Relaxed point defects in Ti2In2N (R-3m)

Each is one defect in a periodic cell, named by the atoms that it adds and removes. Nearby atoms may have rearranged, and its site needn't be the most stable one. Unless it was free, the lattice is the bulk crystal's, which may come from another functional.

One interstitial Cl atom (ClIn26N13Ti26), relaxed in r2SCAN with the lattice free:
66
Lattice="11.097 2.7458 0 -7.9264 8.2374 -0.0001 25.3646 -7.3221 9.671" pbc="T T T"
N -1.584 2.745 0.008
N 1.588 2.73 0.007
N 4.743 2.733 0.017
N 7.919 2.733 0.008
N -3.172 5.487 0.031
N 0.005 5.496 0.017
N 6.347 5.487 0.007
N -4.75 8.227 0.031
N -1.588 8.224 0.031
N 1.579 8.23 0.007
N 4.766 8.218 0.017
N 3.178 10.969 0.008
N 3.171 5.482 0.15
Ti 9.512 3.652 1.039
Ti 1.594 0.908 1.063
Ti 4.748 0.914 1.09
Ti 7.925 0.898 1.063
Ti 3.164 3.628 1.086
Ti 6.343 3.642 1.063
Ti -0.008 3.656 1.063
Ti -1.574 6.401 1.09
Ti 1.569 6.416 1.086
Ti 4.781 6.403 1.086
Ti 7.921 6.403 1.063
Ti 3.179 9.149 1.063
Ti 6.339 9.132 1.09
In 9.516 1.866 3.305
In 7.964 4.542 3.305
In 11.057 4.548 3.305
In 7.92 -0.905 3.433
In 11.101 -0.919 3.437
In 14.289 -0.928 3.433
In 6.356 1.828 3.434
In 12.67 1.83 3.434
In 15.854 1.821 3.433
In 4.76 4.562 3.437
In 14.255 4.551 3.433
In 9.511 7.297 3.434
In 12.677 7.313 3.437
In 19.578 -3.366 5.96
In 15.313 -3.343 5.96
In 20.596 3.935 5.96
In 17.405 -0.99 6.284
In 23.601 -1.008 6.296
In 14.219 -0.693 6.287
In 20.627 -0.728 6.296
In 18.848 1.663 6.287
In 22.356 1.708 6.296
In 15.854 1.821 6.272
In 12.643 1.883 6.284
In 14.493 4.494 6.287
In 17.512 4.571 6.284
Cl 28.536 -1.84 7.06
Ti 22.197 -5.498 8.636
Ti 25.367 -5.505 8.636
Ti 20.629 -2.736 8.586
Ti 23.785 -2.747 8.643
Ti 19.029 -0.018 8.643
Ti 22.195 -0.009 8.643
Ti 25.339 -0.002 8.586
Ti 20.616 2.71 8.586
Ti 23.77 2.737 8.643
Ti 26.946 2.737 8.636
Ti 26.949 -2.759 8.654
Ti 30.125 -2.754 8.654
Ti 28.533 -0.006 8.654
